Relaxed structures: ZnS/ZnS0.5Se0.5 on ZnS(001)

Each layer is strained to the substrate's lattice, and an alloy is one quasirandom cell.

Bulk ZnS0.5Se0.5, strained in its (001) plane (ZnS0.5Se0.5), relaxed in r2SCAN+rVV10:
{"group": "C2", "cell": {"a": 10.742, "b": 10.742, "c": 11.342, "beta": 90.0}, "sites": [["S", "4c", 0.1219, 0.125, 0.6283], ["S", "4c", 0.1223, 0.125, 0.1218], ["S", "4c", 0.1251, 0.8781, 0.878], ["S", "4c", 0.1252, 0.372, 0.8787], ["Se", "4c", 0.1251, 0.3723, 0.3722], ["Se", "4c", 0.1251, 0.8776, 0.3715], ["Se", "4c", 0.1275, 0.6251, 0.1219], ["Se", "4c", 0.128, 0.6249, 0.6283], ["Zn", "2a", 0, 0.2495, 0], ["Zn", "2a", 0, 0.7592, 0], ["Zn", "2b", 0, 0.2411, 0.5], ["Zn", "2b", 0, 0.75, 0.5], ["Zn", "4c", 0.0041, 0.0045, 0.7565], ["Zn", "4c", 0.0045, 0.4952, 0.7566], ["Zn", "4c", 0.241, 0.2499, 0.7505], ["Zn", "4c", 0.2451, 0.0044, 0.5061], ["Zn", "4c", 0.2456, 0.9959, 0.0059], ["Zn", "4c", 0.2497, 0.2503, 0.2374]]}

A superlattice of the two layers (38 S, 10 Se and 48 Zn atoms), relaxed in r2SCAN:
96
Lattice="7.5957 0 0 0 7.5957 0 0 0 33.126" pbc="T T T"
Zn 7.582 0 0.641
Zn 7.595 3.798 0.612
Zn 3.809 0.046 0.676
Zn 3.797 3.745 0.663
S 1.889 0.005 1.997
S 5.704 0.005 2.017
S 1.886 3.789 1.993
S 5.707 3.79 1.995
Zn 1.897 5.694 3.344
Zn 1.886 1.897 3.357
Zn 5.705 1.904 3.363
Zn 5.694 5.688 3.353
S 3.794 1.898 4.701
S 7.595 1.898 4.718
S -0.001 5.694 4.701
S 3.793 5.693 4.7
Zn 3.795 3.795 6.055
Zn 7.593 3.8 6.06
Zn 3.795 7.593 6.054
Zn 7.592 7.589 6.06
S 1.897 3.796 7.404
S 5.693 3.796 7.406
S 1.897 7.593 7.407
S 5.692 7.593 7.409
Zn 1.894 1.899 8.754
Zn 5.693 1.898 8.76
Zn 1.894 5.692 8.755
Zn 5.693 5.693 8.76
S 3.791 1.902 10.105
S 7.594 1.902 10.106
S 3.791 5.69 10.102
S 7.594 5.691 10.105
Zn 0.006 7.594 11.444
Zn 3.784 7.592 11.44
Zn 3.791 3.798 11.46
Zn 7.594 3.797 11.465
S 1.897 3.801 12.814
S 5.691 3.8 12.805
S 1.897 7.591 12.804
S 5.692 7.594 12.776
Zn 5.688 1.884 14.13
Zn 5.695 5.714 14.137
Zn 1.904 1.896 14.153
Zn 1.896 5.699 14.17
S 3.806 1.887 15.5
S 7.584 1.889 15.48
S 3.807 5.711 15.505
S 7.583 5.711 15.503
Zn 3.851 3.799 16.826
Zn 7.545 3.788 16.816
Zn 3.798 0.001 16.879
Zn 7.591 0.016 16.865
S 1.889 0.016 18.228
S 5.703 0.01 18.227
S 5.705 3.788 18.23
Se 1.893 3.787 18.252
Zn 5.706 1.897 19.6
Zn 5.744 5.699 19.561
Zn 1.84 5.772 19.634
Zn 1.9 1.829 19.686
S 3.827 1.876 20.996
S 7.576 1.88 21
Se 3.816 5.717 21.026
S 7.57 5.72 21.006
Zn -0.001 3.799 22.326
Zn 7.539 0.004 22.391
Zn 3.806 3.721 22.396
Zn 3.872 0.075 22.46
Se 1.886 0.021 23.85
S 5.727 0.027 23.847
Se 1.881 3.775 23.853
Se 5.723 3.777 23.859
Zn 5.707 5.771 25.235
Zn 5.769 1.829 25.311
Zn 1.909 5.697 25.316
Zn 1.835 1.895 25.381
Se 3.824 1.875 26.764
S 7.576 1.875 26.767
Se 3.831 5.726 26.771
Se 7.579 5.72 26.77
Zn 0 0.069 28.229
Zn 7.524 3.73 28.151
Zn 3.879 3.797 28.22
Zn 3.8 0.008 28.309
S 1.876 0.033 29.617
S 5.723 0.025 29.622
Se 1.881 3.779 29.59
S 5.725 3.774 29.62
Zn 5.772 5.698 30.935
Zn 5.703 1.897 31.018
Zn 1.823 5.755 30.979
Zn 1.897 1.857 31.068
S 3.811 1.889 32.39
S 7.585 1.889 32.4
Se 3.808 5.702 32.362
S 7.584 5.708 32.393
